Relaxed structures from a DFT study of the aqueous cleavage of the Si-H bond of SiH(GeH3)2-H (a cluster model of SiGe) by HF2⁻; 3 further explicit waters

They can include metastable forms and fragments. Learned potentials proposed many of the starting structures.

The reactants' complex (2 F, 2 Ge, 15 H, 3 O and 1 Si atoms, charge -1, singlet), relaxed in B3LYP-D4 in a continuum of water:
23
pbc="F F F"
Ge 1.63 2.019 -0.894
Si 0.991 0.956 1.149
Ge 2.324 -0.996 1.498
H -0.449 0.602 1.111
F -3.456 0.669 0.214
F -2.988 -1.06 1.632
O -1.859 0.857 -1.88
O -0.216 -1.338 -1.736
O -0.976 -2.623 0.638
H 2.949 2.797 -0.71
H 1.847 0.974 -2.008
H 0.549 3.011 -1.378
H 1.198 1.903 2.279
H 1.847 -1.811 2.719
H 3.792 -0.586 1.743
H 2.289 -1.91 0.258
H -3.217 -0.212 0.943
H -1.37 1.69 -1.793
H -2.447 0.819 -1.083
H -0.763 -0.515 -1.796
H 0.701 -1.025 -1.723
H -0.686 -2.165 -0.182
H -1.691 -2.056 1

The products' complex (2 F, 2 Ge, 15 H, 3 O and 1 Si atoms, charge -1, singlet), relaxed in B3LYP-D4 in a continuum of water:
23
pbc="F F F"
Ge 0.229 -2.203 1.977
Si -0.034 0.168 1.753
Ge 1.202 1.363 0.079
H 3.2 -1.207 0.844
F 1.099 0.55 3.03
F -1.299 -0.241 0.403
O -0.783 -1.543 -1.982
O -2.572 1.557 -1.135
O -0.952 0.977 -3.294
H -1.12 -2.901 2.288
H 1.217 -2.633 3.09
H 0.74 -2.845 0.664
H -1.147 0.856 2.456
H 0.376 2.516 -0.546
H 2.508 2.002 0.615
H 1.612 0.451 -1.102
H -2.42 2.441 -0.769
H -0.933 -1.18 -1.085
H -0.797 -0.74 -2.546
H -2.133 0.942 -0.502
H -1.532 1.283 -2.554
H -0.096 1.395 -3.119
H 3.634 -1.005 1.435

An intermediate (2 F, 2 Ge, 15 H, 3 O and 1 Si atoms, charge -1, singlet), relaxed in B3LYP-D4 in a continuum of water:
23
pbc="F F F"
Ge 0.429 0.547 1.482
Si -0.726 -1.409 0.732
Ge -1.577 -1.989 3.006
H -2.089 -1.285 0.155
F -0.108 -1.05 -1.118
F -2.121 2.548 -0.647
O -0.848 1.222 -2.226
O 1.738 2.028 -2.633
O 2.425 -0.456 -1.686
H -0.526 1.447 2.303
H 1.567 0.139 2.45
H 1.063 1.436 0.388
H 0.02 -2.686 0.582
H -0.5 -2.21 4.118
H -2.41 -3.313 3.069
H -2.541 -0.946 3.661
H -1.573 1.993 -1.298
H 0.043 1.623 -2.395
H -0.636 0.343 -1.818
H 2.089 1.163 -2.302
H 2.03 2.682 -1.981
H 1.508 -0.76 -1.473
H 2.744 -1.067 -2.367
